Relaxed surfaces of Au5Zn8 (I-43m)

Miller indices refer to the conventional cell with roughly a = 9.3 Å. A slab's termination, or an adsorbate's site, needn't be the most stable one. Unless it was free, the lattice is the bulk crystal's, which may come from another functional.

A (321) slab with CO added as an adsorbate (40 Au, 1 C, 1 O and 64 Zn atoms), relaxed in RPBE with the first 51 atoms held:
106
Lattice="8.2522 0 0 -2.7507 20.5847 0 0 0 24.6593" pbc="T T F"
Zn -0.993 18.224 6.332
Au 4.587 18.363 6.343
Zn 0.513 0.06 6.489
Au 0.22 11.431 6.482
Zn 5.903 0.024 6.58
Zn 6.858 9.149 6.623
Au 1.605 18.321 6.649
Zn 5.588 11.451 6.729
Zn 1.33 9.069 6.756
Zn 2.836 11.423 6.834
Zn 3.069 16.053 6.846
Au 7.39 2.295 6.969
Au 4.137 9.11 6.988
Zn 1.582 13.722 7.006
Zn 0.3 15.989 6.975
Zn 5.743 15.977 6.991
Au 2.037 2.14 7.149
Zn 0.881 4.636 7.207
Zn -1.179 13.64 7.226
Zn 4.738 2.283 7.258
Au 4.262 13.74 7.537
Zn 4.865 6.622 7.58
Au -0.724 6.825 7.655
Zn 0.374 20.381 7.717
Au 2.215 6.997 8.037
Zn 6.333 4.447 8.337
Au 3.552 4.424 8.399
Zn 3.26 18.349 8.701
Au -2.179 18.212 8.836
Au -0.971 11.37 9.002
Au 4.285 11.206 9.239
Zn 0.59 2.833 9.279
Zn 5.645 8.815 9.28
Au -1.043 15.413 9.347
Au 1.934 15.576 9.488
Au 6.318 1.826 9.628
Zn 3.343 1.89 9.605
Zn 0.59 17.96 9.639
Zn 0.143 8.565 9.738
Zn 2.894 9.086 9.725
Zn 0.59 5.673 9.825
Zn 4.623 15.934 9.798
Zn 5.645 13.352 10.153
Au -1.043 20.433 10.313
Au 1.934 20.229 10.383
Zn 3.343 6.428 10.478
Au 6.318 6.479 10.523
Zn 2.894 12.934 10.465
Zn 4.623 19.782 10.538
Zn 0.143 13.413 10.671
Zn 4.623 3.984 10.953
Au 3.099 17.532 11.332
Au 1.969 3.884 11.366
Zn -1.462 17.46 11.382
Au 7.263 3.878 11.544
Zn 5.975 10.66 11.476
Au 0.444 10.795 11.613
Zn 0.317 1.595 11.985
Au 1.703 8.118 11.982
Au 4.67 8.254 12.046
Zn 0.72 15.912 12.021
Zn 3.044 10.553 12.281
Zn 3.04 1.678 12.376
Zn 5.778 1.806 12.409
Au -1.799 14.949 12.376
Zn 3.585 15.153 12.381
Zn 0.417 19.246 12.406
Zn -0.923 8.495 12.518
Zn 0.39 5.853 12.745
Au 4.671 12.654 12.758
Au 1.687 13.399 12.782
Au -2.227 19.585 12.879
Zn 3.266 19.683 12.907
Zn 3.091 5.739 12.961
Zn 5.816 5.684 12.958
Zn -0.997 12.35 13.354
Zn 5.051 17.16 13.37
Au 1.76 17.528 13.873
Au 4.238 0.508 14.429
Au 4.755 9.992 14.442
Au 7.177 0.868 14.711
Zn -0.203 14.644 14.674
Zn 1.6 0.726 14.924
Au 0.531 7.854 14.864
Zn 5.146 14.535 14.883
Au 2.966 3.031 15.016
Zn 3.254 7.767 14.974
Zn 6.036 7.739 15.091
Zn -0.861 10.194 15.09
Zn 0.306 3.048 15.171
Zn 5.715 3.078 15.151
Au 7.337 5.328 15.19
Au 4.461 5.466 15.235
Zn 3.573 12.205 15.195
Zn 2.036 9.98 15.305
Au 0.823 12.24 15.323
Zn -0.033 18.946 15.317
Zn 1.742 5.391 15.379
Zn 2.47 14.493 15.406
Au -1.553 16.683 15.64
Zn 5.535 19.08 15.606
Au 3.828 16.798 15.766
Zn 2.928 19.323 15.767
Zn 1.03 16.499 16.193
C 1.037 16.774 18.211
O 1.039 16.865 19.356

A (110) slab (20 Au and 32 Zn atoms), relaxed in RPBE with the first 18 atoms held:
52
Lattice="8.2522 0 0 -2.7507 7.7803 0 0 0 26.2497" pbc="T T F"
Au 1.707 2.415 11.292
Zn 0.143 0.203 11.379
Au 4.685 2.522 11.479
Zn 6.093 5.224 11.538
Au 0.816 5.258 11.479
Zn 2.894 7.486 11.538
Zn 2.894 0.091 11.889
Zn -0.878 2.759 11.889
Zn 3.341 4.725 12.402
Au 0.816 1.154 13.848
Zn 6.093 1.223 13.848
Zn 3.341 2.22 13.848
Zn 0.98 3.89 13.848
Au 5.881 3.89 13.848
Zn -0.878 6.152 13.848
Au 4.685 6.626 13.848
Au 1.707 6.841 13.848
Zn 3.341 4.725 15.294
Zn 4.492 2.448 6.788
Zn 0.811 5.051 6.788
Zn 5.91 0.055 7.005
Au 3.626 5.127 7.041
Zn -1.918 5.591 7.005
Au 7.126 2.926 7.09
Au 0.383 7.694 7.09
Au 1.877 2.655 7.312
Zn 0.341 0.482 7.512
Zn 5.598 3.873 9.121
Zn 1.786 6.569 9.121
Zn 3.291 1.322 9.361
Zn 0.149 3.543 9.361
Au 6.515 1.318 9.541
Zn 2.875 4.066 9.522
Au -0.929 6.582 9.541
Au 4.418 6.249 9.71
Zn 2.853 0.182 15.8
Zn -0.779 2.75 15.8
Au 4.765 2.271 16.115
Au 0.553 5.249 16.115
Au 1.876 2.653 16.221
Zn 6.081 5.126 16.333
Zn 2.806 7.442 16.333
Zn 0.076 0.108 16.427
Au 4.174 5.903 17.986
Au 6.75 1.506 18.187
Au -0.83 6.866 18.187
Zn 3.82 1.17 18.548
Zn -0.17 3.992 18.548
Zn 1.093 1.546 18.708
Zn 5.31 3.63 18.677
Zn 2.644 3.739 18.661
Zn 1.652 6.216 18.677

A (110) slab (20 Au and 32 Zn atoms), relaxed in RPBE with the first 26 atoms held:
52
Lattice="8.2522 0 0 -2.7507 7.7803 0 0 0 26.2497" pbc="T T F"
Zn 4.492 2.448 5.538
Zn 0.811 5.051 5.538
Zn 5.91 0.055 5.755
Au 7.126 2.926 5.84
Au 3.626 5.127 5.791
Zn -1.918 5.591 5.755
Au 0.383 7.694 5.84
Au 1.877 2.655 6.062
Zn 0.341 0.482 6.262
Zn 5.598 3.873 7.871
Zn 1.786 6.569 7.871
Zn 3.291 1.322 8.111
Zn 0.149 3.543 8.111
Au 6.515 1.318 8.291
Zn 2.875 4.066 8.272
Au -0.929 6.582 8.291
Au 4.418 6.249 8.46
Au 1.707 2.415 10.042
Zn 0.143 0.203 10.129
Au 4.685 2.522 10.229
Au 0.816 5.258 10.229
Zn 6.093 5.224 10.288
Zn 2.894 7.486 10.288
Zn 2.894 0.091 10.639
Zn -0.878 2.759 10.639
Zn 3.341 4.725 11.152
Zn 3.333 2.206 12.525
Zn 0.969 3.877 12.525
Au 4.65 6.576 12.514
Zn 6.176 1.233 12.643
Zn -0.896 6.234 12.643
Au 0.77 1.089 12.734
Au 5.946 3.937 12.653
Au 1.73 6.918 12.653
Zn 3.439 4.863 14.241
Zn 2.839 0.234 14.585
Zn -0.725 2.755 14.585
Au 4.784 2.311 14.818
Au 0.584 5.281 14.818
Au 1.942 2.746 14.912
Zn 0.043 0.061 15.245
Zn 6.153 5.091 15.194
Zn 2.748 7.498 15.194
Au 4.173 5.901 16.762
Au 6.76 1.554 16.953
Au -0.788 6.892 16.953
Zn 3.852 1.196 17.305
Zn -0.156 4.031 17.305
Zn 1.118 1.581 17.409
Zn 2.643 3.738 17.433
Zn 5.291 3.627 17.503
Zn 1.656 6.198 17.503

A (110) slab (20 Au and 32 Zn atoms), relaxed in RPBE with the first 26 atoms held:
52
Lattice="8.2522 0 0 -2.7507 7.7803 0 0 0 26.2497" pbc="T T F"
Zn 1.093 1.546 6.291
Zn 5.31 3.63 6.323
Zn 2.644 3.739 6.338
Zn 1.652 6.216 6.323
Zn 3.82 1.17 6.452
Zn -0.17 3.992 6.452
Au 6.75 1.506 6.813
Au -0.83 6.866 6.813
Au 4.174 5.903 7.014
Zn 0.076 0.108 8.573
Zn 6.081 5.126 8.667
Zn 2.806 7.442 8.667
Au 1.876 2.653 8.778
Au 4.765 2.271 8.884
Au 0.553 5.249 8.884
Zn 2.853 0.182 9.2
Zn -0.779 2.75 9.2
Zn 3.341 4.725 9.706
Au 0.816 1.154 11.152
Zn 6.093 1.223 11.152
Zn 3.341 2.22 11.152
Zn 0.98 3.89 11.152
Au 5.881 3.89 11.152
Zn -0.878 6.152 11.152
Au 4.685 6.626 11.152
Au 1.707 6.841 11.152
Zn 3.37 4.766 12.676
Zn 2.906 0.098 13.139
Zn -0.876 2.772 13.139
Zn 6.133 5.307 13.425
Zn 2.959 7.551 13.425
Au 4.725 2.368 13.561
Au 1.807 2.556 13.554
Au 0.658 5.244 13.561
Zn 0.247 0.35 13.846
Au 4.382 6.198 15.205
Zn 2.877 4.068 15.537
Zn 3.145 1.343 15.625
Au 6.563 1.298 15.6
Zn 0.218 3.413 15.625
Au -0.964 6.62 15.6
Zn 5.633 3.87 15.793
Zn 1.771 6.601 15.793
Zn 0.367 0.519 17.444
Au 1.885 2.666 17.723
Au 3.308 0.005 17.926
Au -1.098 3.121 17.926
Au 3.586 5.071 18.045
Zn 6.194 5.638 18.003
Zn 3.25 7.719 18.003
Zn 4.557 2.456 18.189
Zn 0.797 5.115 18.189

A (110) slab with H added as an adsorbate (20 Au, 1 H and 32 Zn atoms), relaxed in RPBE with the first 26 atoms held:
53
Lattice="8.2522 0 0 -2.7507 7.7803 0 0 0 26.2497" pbc="T T F"
Zn 1.093 1.546 6.291
Zn 5.31 3.63 6.323
Zn 2.644 3.739 6.338
Zn 1.652 6.216 6.323
Zn 3.82 1.17 6.452
Zn -0.17 3.992 6.452
Au 6.75 1.506 6.813
Au -0.83 6.866 6.813
Au 4.174 5.903 7.014
Zn 0.076 0.108 8.573
Zn 6.081 5.126 8.667
Zn 2.806 7.442 8.667
Au 1.876 2.653 8.778
Au 4.765 2.271 8.884
Au 0.553 5.249 8.884
Zn 2.853 0.182 9.2
Zn -0.779 2.75 9.2
Zn 3.341 4.725 9.706
Au 0.816 1.154 11.152
Zn 6.093 1.223 11.152
Zn 3.341 2.22 11.152
Zn 0.98 3.89 11.152
Au 5.881 3.89 11.152
Zn -0.878 6.152 11.152
Au 4.685 6.626 11.152
Au 1.707 6.841 11.152
Zn 3.495 4.69 12.693
Zn 2.904 0.074 13.15
Zn -0.815 2.735 13.059
Au 4.766 2.182 13.383
Zn 3.046 7.338 13.383
Zn -1.835 5.266 13.494
Au 1.848 2.579 13.561
Zn 0.321 0.288 13.776
Au 0.896 5.358 13.795
Au 4.598 6.107 15.205
Au 6.562 1.17 15.429
Zn 0.13 3.351 15.536
Zn 3.3 1.548 15.607
Zn 5.494 3.633 15.604
Zn 2.782 4.262 15.559
Au -0.839 6.764 15.782
Zn 1.965 6.873 15.941
Zn 0.437 0.761 17.171
Au 1.862 2.925 17.709
Zn 5.931 5.428 17.706
Au 7.065 3.017 17.851
Zn 0.475 5.251 17.862
Au 3.341 0.349 17.969
Zn 5.969 0.561 18.143
Au 3.135 5.597 18.111
Zn 4.439 2.874 18.31
H 4.646 6.087 18.843

A (110) slab with H added as an adsorbate (20 Au, 1 H and 32 Zn atoms), relaxed in RPBE with the first 26 atoms held:
53
Lattice="8.2522 0 0 -2.7507 7.7803 0 0 0 26.2497" pbc="T T F"
Zn 4.492 2.448 5.538
Zn 0.811 5.051 5.538
Zn 5.91 0.055 5.755
Au 7.126 2.926 5.84
Au 3.626 5.127 5.791
Zn -1.918 5.591 5.755
Au 0.383 7.694 5.84
Au 1.877 2.655 6.062
Zn 0.341 0.482 6.262
Zn 5.598 3.873 7.871
Zn 1.786 6.569 7.871
Zn 3.291 1.322 8.111
Zn 0.149 3.543 8.111
Au 6.515 1.318 8.291
Zn 2.875 4.066 8.272
Au -0.929 6.582 8.291
Au 4.418 6.249 8.46
Au 1.707 2.415 10.042
Zn 0.143 0.203 10.129
Au 4.685 2.522 10.229
Au 0.816 5.258 10.229
Zn 6.093 5.224 10.288
Zn 2.894 7.486 10.288
Zn 2.894 0.091 10.639
Zn -0.878 2.759 10.639
Zn 3.341 4.725 11.152
Zn -0.765 6.045 12.431
Au 4.705 6.584 12.427
Zn 1.202 3.778 12.503
Au 0.956 1.069 12.594
Au 5.758 3.845 12.625
Zn 3.529 2.055 12.707
Au 1.762 7.147 12.713
Zn 6.332 1.241 12.802
Zn 3.408 4.826 14.235
Zn -0.752 2.955 14.498
Au 0.687 5.242 14.642
Zn 2.627 0.022 14.655
Zn 6.211 5.49 14.754
Zn 8.099 0.265 14.906
Au 1.865 2.547 15.079
Au 4.779 2.492 15.122
Zn 2.579 7.594 15.358
Au 4.406 6.075 16.639
Au 6.863 1.672 16.892
Zn 3.276 0.922 17.157
Zn 0.439 3.622 17.157
Zn 3.281 3.603 17.244
Au -0.593 6.269 17.201
Zn 6.058 4.123 17.278
Zn 1.928 5.817 17.378
Zn 0.533 0.338 17.838
H 3.459 2.192 18.301

A (110) slab with H added as an adsorbate (20 Au, 1 H and 32 Zn atoms), relaxed in RPBE with the first 26 atoms held:
53
Lattice="8.2522 0 0 -2.7507 7.7803 0 0 0 26.2497" pbc="T T F"
Zn 1.093 1.546 6.291
Zn 5.31 3.63 6.323
Zn 2.644 3.739 6.338
Zn 1.652 6.216 6.323
Zn 3.82 1.17 6.452
Zn -0.17 3.992 6.452
Au 6.75 1.506 6.813
Au -0.83 6.866 6.813
Au 4.174 5.903 7.014
Zn 0.076 0.108 8.573
Zn 6.081 5.126 8.667
Zn 2.806 7.442 8.667
Au 1.876 2.653 8.778
Au 4.765 2.271 8.884
Au 0.553 5.249 8.884
Zn 2.853 0.182 9.2
Zn -0.779 2.75 9.2
Zn 3.341 4.725 9.706
Au 0.816 1.154 11.152
Zn 6.093 1.223 11.152
Zn 3.341 2.22 11.152
Zn 0.98 3.89 11.152
Au 5.881 3.89 11.152
Zn -0.878 6.152 11.152
Au 4.685 6.626 11.152
Au 1.707 6.841 11.152
Zn 3.537 4.664 12.69
Zn -0.827 2.697 13.042
Zn 2.909 0.058 13.157
Au 4.724 2.135 13.436
Zn 3.026 7.369 13.398
Zn -1.782 5.205 13.512
Au 1.813 2.521 13.598
Zn 0.292 0.205 13.661
Au 0.993 5.336 13.723
Au 4.567 6.086 15.143
Au 6.698 1.221 15.407
Zn 0.103 3.466 15.544
Zn 2.775 4.187 15.549
Zn 5.468 3.611 15.598
Au -0.829 6.766 15.633
Zn 3.216 1.508 15.737
Zn 1.922 6.869 15.943
Zn 0.429 0.627 17.32
Zn 5.844 5.555 17.66
Au 1.703 2.948 17.772
Au 6.996 3.115 17.843
Zn 5.992 0.454 18.014
Au 3.204 5.503 17.986
Au 3.232 0.263 18.055
Zn 4.355 2.855 18.208
Zn 0.413 5.274 18.284
H 0.153 6.845 19.284

A (110) slab (20 Au and 32 Zn atoms), relaxed in RPBE with the first 26 atoms held:
52
Lattice="8.2522 0 0 -2.7507 7.7803 0 0 0 26.2497" pbc="T T F"
Zn 4.492 2.448 5.538
Zn 0.811 5.051 5.538
Zn 5.91 0.055 5.755
Au 7.126 2.926 5.84
Au 3.626 5.127 5.791
Zn -1.918 5.591 5.755
Au 0.383 7.694 5.84
Au 1.877 2.655 6.062
Zn 0.341 0.482 6.262
Zn 5.598 3.873 7.871
Zn 1.786 6.569 7.871
Zn 3.291 1.322 8.111
Zn 0.149 3.543 8.111
Au 6.515 1.318 8.291
Zn 2.875 4.066 8.272
Au -0.929 6.582 8.291
Au 4.418 6.249 8.46
Au 1.707 2.415 10.042
Zn 0.143 0.203 10.129
Au 4.685 2.522 10.229
Au 0.816 5.258 10.229
Zn 6.093 5.224 10.288
Zn 2.894 7.486 10.288
Zn 2.894 0.091 10.639
Zn -0.878 2.759 10.639
Zn 3.341 4.725 11.152
Zn -0.772 5.935 12.424
Au 0.87 1.152 12.527
Zn 1.221 3.826 12.546
Au 4.735 6.578 12.451
Au 1.774 7.081 12.645
Zn 3.527 2.048 12.731
Au 5.695 3.807 12.686
Zn 6.313 1.23 12.876
Zn 3.437 4.824 14.254
Zn -0.202 7.769 14.401
Zn -0.807 3.029 14.582
Au 0.716 5.276 14.727
Zn 6.22 5.559 14.795
Zn 8.116 0.331 14.904
Au 1.803 2.512 15.067
Zn 2.614 7.535 15.249
Au 4.733 2.441 15.277
Au 4.456 6.219 16.718
Zn 3.268 0.79 16.906
Au 6.874 1.652 16.961
Zn 3.196 3.782 17.076
Zn 0.449 3.625 17.277
Zn 5.969 4.091 17.3
Zn 1.915 6.004 17.416
Au -0.652 6.172 17.362
Zn 0.712 0.505 17.792

A (110) slab with CO added as an adsorbate (20 Au, 1 C, 1 O and 32 Zn atoms), relaxed in RPBE with the first 26 atoms held:
54
Lattice="8.2522 0 0 -2.7507 7.7803 0 0 0 26.2497" pbc="T T F"
Zn 1.093 1.546 6.291
Zn 5.31 3.63 6.323
Zn 2.644 3.739 6.338
Zn 1.652 6.216 6.323
Zn 3.82 1.17 6.452
Zn -0.17 3.992 6.452
Au 6.75 1.506 6.813
Au -0.83 6.866 6.813
Au 4.174 5.903 7.014
Zn 0.076 0.108 8.573
Zn 6.081 5.126 8.667
Zn 2.806 7.442 8.667
Au 1.876 2.653 8.778
Au 4.765 2.271 8.884
Au 0.553 5.249 8.884
Zn 2.853 0.182 9.2
Zn -0.779 2.75 9.2
Zn 3.341 4.725 9.706
Au 0.816 1.154 11.152
Zn 6.093 1.223 11.152
Zn 3.341 2.22 11.152
Zn 0.98 3.89 11.152
Au 5.881 3.89 11.152
Zn -0.878 6.152 11.152
Au 4.685 6.626 11.152
Au 1.707 6.841 11.152
Zn 3.244 4.882 12.682
Zn 2.839 0.126 13.056
Zn -0.907 2.764 13.138
Au 0.449 5.198 13.411
Zn 5.897 5.328 13.393
Zn 5.559 0.085 13.523
Au 1.838 2.596 13.516
Zn 0.125 0.418 13.762
Au 4.76 2.684 13.825
Au 4.203 6.403 15.208
Au -1.098 6.651 15.407
Zn 3.074 1.259 15.549
Zn 3.074 4.054 15.547
Zn 0.364 3.502 15.589
Zn 1.556 6.386 15.627
Au 6.638 1.527 15.873
Zn 5.841 4.226 15.985
Zn 0.455 0.604 17.343
Au 2.079 2.711 17.693
Zn 3.196 7.337 17.748
Zn 4.773 2.212 17.817
Au 0.494 7.656 17.86
Au -0.708 3.526 17.998
Au 4.173 4.878 18.11
Zn -1.633 5.97 18.267
Zn 1.376 5.22 18.564
C 1.623 4.977 20.81
O 1.911 4.566 21.837

A (110) slab with CO added as an adsorbate (20 Au, 1 C, 1 O and 32 Zn atoms), relaxed in RPBE with the first 26 atoms held:
54
Lattice="8.2522 0 0 -2.7507 7.7803 0 0 0 26.2497" pbc="T T F"
Zn 4.492 2.448 5.538
Zn 0.811 5.051 5.538
Zn 5.91 0.055 5.755
Au 7.126 2.926 5.84
Au 3.626 5.127 5.791
Zn -1.918 5.591 5.755
Au 0.383 7.694 5.84
Au 1.877 2.655 6.062
Zn 0.341 0.482 6.262
Zn 5.598 3.873 7.871
Zn 1.786 6.569 7.871
Zn 3.291 1.322 8.111
Zn 0.149 3.543 8.111
Au 6.515 1.318 8.291
Zn 2.875 4.066 8.272
Au -0.929 6.582 8.291
Au 4.418 6.249 8.46
Au 1.707 2.415 10.042
Zn 0.143 0.203 10.129
Au 4.685 2.522 10.229
Au 0.816 5.258 10.229
Zn 6.093 5.224 10.288
Zn 2.894 7.486 10.288
Zn 2.894 0.091 10.639
Zn -0.878 2.759 10.639
Zn 3.341 4.725 11.152
Zn 1.135 3.797 12.475
Au 0.813 1.115 12.641
Zn 6.231 1.264 12.602
Au 5.843 3.884 12.552
Zn -0.872 6.229 12.591
Au 4.637 6.596 12.56
Zn 3.431 2.038 12.694
Au 1.656 7.151 12.75
Zn 3.305 4.751 14.063
Zn -0.717 2.806 14.445
Au 0.602 5.194 14.626
Zn 6.005 5.234 14.826
Zn 3.164 7.646 15.006
Au 1.919 2.515 15.093
Au 4.858 2.502 15.052
Zn 0.406 0.189 15.168
Zn 3.188 0.154 15.151
Au 4.467 6.251 16.843
Au 7.097 1.679 16.947
Zn 3.19 3.966 16.954
Au -0.824 6.286 16.971
Zn 0.445 3.831 17.146
Zn 1.822 6.316 17.159
Zn 5.958 4.046 17.427
Zn 4.527 1.327 17.525
Zn 1.245 1.004 17.686
C 2.901 1.488 18.952
O 2.954 1.592 20.125

A (110) slab with CO added as an adsorbate (20 Au, 1 C, 1 O and 32 Zn atoms), relaxed in RPBE with the first 26 atoms held:
54
Lattice="8.2522 0 0 -2.7507 7.7803 0 0 0 26.2497" pbc="T T F"
Zn 4.492 2.448 5.538
Zn 0.811 5.051 5.538
Zn 5.91 0.055 5.755
Au 7.126 2.926 5.84
Au 3.626 5.127 5.791
Zn -1.918 5.591 5.755
Au 0.383 7.694 5.84
Au 1.877 2.655 6.062
Zn 0.341 0.482 6.262
Zn 5.598 3.873 7.871
Zn 1.786 6.569 7.871
Zn 3.291 1.322 8.111
Zn 0.149 3.543 8.111
Au 6.515 1.318 8.291
Zn 2.875 4.066 8.272
Au -0.929 6.582 8.291
Au 4.418 6.249 8.46
Au 1.707 2.415 10.042
Zn 0.143 0.203 10.129
Au 4.685 2.522 10.229
Au 0.816 5.258 10.229
Zn 6.093 5.224 10.288
Zn 2.894 7.486 10.288
Zn 2.894 0.091 10.639
Zn -0.878 2.759 10.639
Zn 3.341 4.725 11.152
Au 4.703 6.651 12.502
Zn 3.321 2.268 12.591
Zn 1.031 3.887 12.591
Au 5.879 3.903 12.59
Au 1.72 6.844 12.59
Au 0.846 1.196 12.668
Zn 6.093 1.228 12.661
Zn -0.873 6.154 12.661
Zn 3.33 4.71 13.987
Zn 2.897 0.207 14.474
Zn -0.77 2.8 14.474
Au 4.68 2.463 14.918
Au 0.762 5.234 14.918
Zn 0.088 0.125 15.016
Zn 6.099 5.218 14.97
Zn 2.886 7.489 14.97
Au 1.628 2.302 15.689
Zn 3.005 4.249 16.711
Au 4.506 6.372 17.011
Zn 3.535 1.126 17.115
Au 6.318 1.471 17.095
Zn -0.117 3.708 17.115
Au -0.719 6.447 17.095
Zn 5.596 3.993 17.433
Zn 1.899 6.607 17.433
Zn 0.559 0.791 17.73
C 0.904 1.279 19.743
O 0.97 1.371 20.885

A (110) slab with O added as an adsorbate (20 Au, 1 O and 32 Zn atoms), relaxed in RPBE with the first 26 atoms held:
53
Lattice="8.2522 0 0 -2.7507 7.7803 0 0 0 26.2497" pbc="T T F"
Zn 1.093 1.546 6.291
Zn 5.31 3.63 6.323
Zn 2.644 3.739 6.338
Zn 1.652 6.216 6.323
Zn 3.82 1.17 6.452
Zn -0.17 3.992 6.452
Au 6.75 1.506 6.813
Au -0.83 6.866 6.813
Au 4.174 5.903 7.014
Zn 0.076 0.108 8.573
Zn 6.081 5.126 8.667
Zn 2.806 7.442 8.667
Au 1.876 2.653 8.778
Au 4.765 2.271 8.884
Au 0.553 5.249 8.884
Zn 2.853 0.182 9.2
Zn -0.779 2.75 9.2
Zn 3.341 4.725 9.706
Au 0.816 1.154 11.152
Zn 6.093 1.223 11.152
Zn 3.341 2.22 11.152
Zn 0.98 3.89 11.152
Au 5.881 3.89 11.152
Zn -0.878 6.152 11.152
Au 4.685 6.626 11.152
Au 1.707 6.841 11.152
Zn 3.231 4.813 12.603
Zn 2.829 0.132 13.064
Zn -0.998 2.904 13.377
Zn 6.042 5.388 13.382
Zn -0.027 0.286 13.515
Au 0.574 5.225 13.533
Zn 2.798 7.758 13.475
Au 4.58 2.607 13.608
Au 1.585 2.446 13.686
Au 4.309 6.371 15.214
Zn 2.694 4.16 15.273
Au -1.038 6.798 15.524
Zn 5.759 4.16 15.713
Zn 1.624 6.645 15.665
Zn 3.104 1.366 15.752
Au 5.859 1.372 15.948
Zn 0.255 1.427 15.994
Au 1.75 2.736 17.726
Au 3.061 5.235 17.678
Au -1.061 3.239 17.765
Zn 4.425 2.808 18.007
Au 4.177 0.047 18.146
Zn 6.787 0.005 18.079
Zn 0.416 5.336 18.082
Zn 1.619 0.133 18.239
Zn 5.647 5.204 18.489
O 5.57 7.07 19.018

A (110) slab with O added as an adsorbate (20 Au, 1 O and 32 Zn atoms), relaxed in RPBE with the first 26 atoms held:
53
Lattice="8.2522 0 0 -2.7507 7.7803 0 0 0 26.2497" pbc="T T F"
Zn 4.492 2.448 5.538
Zn 0.811 5.051 5.538
Zn 5.91 0.055 5.755
Au 7.126 2.926 5.84
Au 3.626 5.127 5.791
Zn -1.918 5.591 5.755
Au 0.383 7.694 5.84
Au 1.877 2.655 6.062
Zn 0.341 0.482 6.262
Zn 5.598 3.873 7.871
Zn 1.786 6.569 7.871
Zn 3.291 1.322 8.111
Zn 0.149 3.543 8.111
Au 6.515 1.318 8.291
Zn 2.875 4.066 8.272
Au -0.929 6.582 8.291
Au 4.418 6.249 8.46
Au 1.707 2.415 10.042
Zn 0.143 0.203 10.129
Au 4.685 2.522 10.229
Au 0.816 5.258 10.229
Zn 6.093 5.224 10.288
Zn 2.894 7.486 10.288
Zn 2.894 0.091 10.639
Zn -0.878 2.759 10.639
Zn 3.341 4.725 11.152
Au 0.811 1.147 12.474
Zn 6.161 1.257 12.528
Zn -0.868 6.228 12.528
Au 4.659 6.589 12.49
Zn 3.46 2.182 12.653
Au 5.916 3.894 12.715
Zn 0.904 3.989 12.653
Au 1.7 6.876 12.715
Zn 3.381 4.781 14.165
Zn 2.933 0.06 14.707
Zn -0.921 2.785 14.707
Zn 5.817 0.003 14.836
Au 1.766 2.497 14.832
Zn -1.936 5.485 14.836
Zn 0.217 0.308 14.993
Au 4.604 2.478 15.251
Au 0.801 5.166 15.251
Au 4.417 6.247 16.577
Zn 2.97 4.2 16.952
Au 6.409 1.509 17.225
Zn 6.002 4.151 17.226
Au -0.714 6.545 17.225
Zn 1.912 7.043 17.226
Zn 2.865 1.29 17.332
Zn 0.261 3.131 17.332
O 2.066 2.921 18.092
Zn 0.174 0.246 18.174

A (110) slab (20 Au and 32 Zn atoms), relaxed in RPBE with the first 26 atoms held:
52
Lattice="8.2522 0 0 -2.7507 7.7803 0 0 0 26.2497" pbc="T T F"
Zn 4.492 2.448 5.538
Zn 0.811 5.051 5.538
Zn 5.91 0.055 5.755
Au 7.126 2.926 5.84
Au 3.626 5.127 5.791
Zn -1.918 5.591 5.755
Au 0.383 7.694 5.84
Au 1.877 2.655 6.062
Zn 0.341 0.482 6.262
Zn 5.598 3.873 7.871
Zn 1.786 6.569 7.871
Zn 3.291 1.322 8.111
Zn 0.149 3.543 8.111
Au 6.515 1.318 8.291
Zn 2.875 4.066 8.272
Au -0.929 6.582 8.291
Au 4.418 6.249 8.46
Au 1.707 2.415 10.042
Zn 0.143 0.203 10.129
Au 4.685 2.522 10.229
Au 0.816 5.258 10.229
Zn 6.093 5.224 10.288
Zn 2.894 7.486 10.288
Zn 2.894 0.091 10.639
Zn -0.878 2.759 10.639
Zn 3.341 4.725 11.152
Zn 3.323 2.221 12.512
Zn 0.986 3.873 12.512
Au 4.656 6.585 12.542
Zn 6.155 1.223 12.604
Au 5.911 3.927 12.633
Zn -0.899 6.211 12.604
Au 1.732 6.882 12.633
Au 0.776 1.097 12.686
Zn 3.418 4.834 14.186
Zn 2.829 0.23 14.514
Zn -0.726 2.744 14.514
Au 4.777 2.284 14.792
Au 0.562 5.265 14.792
Au 1.935 2.737 14.901
Zn 6.144 5.094 15.149
Zn 2.755 7.491 15.149
Zn 0.039 0.055 15.185
Au 4.136 5.85 16.694
Au 6.77 1.557 16.881
Au -0.789 6.902 16.881
Zn 3.823 1.177 17.26
Zn -0.165 3.996 17.26
Zn 1.111 1.571 17.38
Zn 2.629 3.718 17.441
Zn 5.278 3.599 17.458
Zn 1.633 6.176 17.458

A (110) slab with O2H added as an adsorbate (20 Au, 1 H, 2 O and 32 Zn atoms), relaxed in RPBE with the first 26 atoms held:
55
Lattice="8.2522 0 0 -2.7507 7.7803 0 0 0 26.2497" pbc="T T F"
Zn 4.492 2.448 5.538
Zn 0.811 5.051 5.538
Zn 5.91 0.055 5.755
Au 7.126 2.926 5.84
Au 3.626 5.127 5.791
Zn -1.918 5.591 5.755
Au 0.383 7.694 5.84
Au 1.877 2.655 6.062
Zn 0.341 0.482 6.262
Zn 5.598 3.873 7.871
Zn 1.786 6.569 7.871
Zn 3.291 1.322 8.111
Zn 0.149 3.543 8.111
Au 6.515 1.318 8.291
Zn 2.875 4.066 8.272
Au -0.929 6.582 8.291
Au 4.418 6.249 8.46
Au 1.707 2.415 10.042
Zn 0.143 0.203 10.129
Au 4.685 2.522 10.229
Au 0.816 5.258 10.229
Zn 6.093 5.224 10.288
Zn 2.894 7.486 10.288
Zn 2.894 0.091 10.639
Zn -0.878 2.759 10.639
Zn 3.341 4.725 11.152
Zn -0.769 6.01 12.419
Au 4.729 6.578 12.428
Zn 1.212 3.766 12.508
Au 0.968 1.074 12.58
Au 5.737 3.817 12.646
Au 1.773 7.132 12.701
Zn 6.361 1.23 12.79
Zn 3.551 2.053 12.756
Zn 3.38 4.846 14.213
Zn -0.78 2.948 14.512
Zn 2.629 0.004 14.584
Au 0.652 5.225 14.631
Zn 6.153 5.501 14.75
Zn -0.077 0.33 14.954
Au 1.85 2.52 15.139
Au 4.748 2.588 15.246
Zn 2.682 7.676 15.239
Au 4.42 6.213 16.696
Au 6.882 1.713 16.949
Zn 3.468 0.835 17.036
Zn 0.388 3.744 17.113
Zn 3.209 3.816 17.204
Au -0.695 6.334 17.158
Zn 6.001 4.162 17.296
Zn 1.867 6.02 17.288
Zn 0.628 0.511 17.937
O 3.501 2.227 18.544
O 2.278 2.063 19.41
H 2.686 1.603 20.17
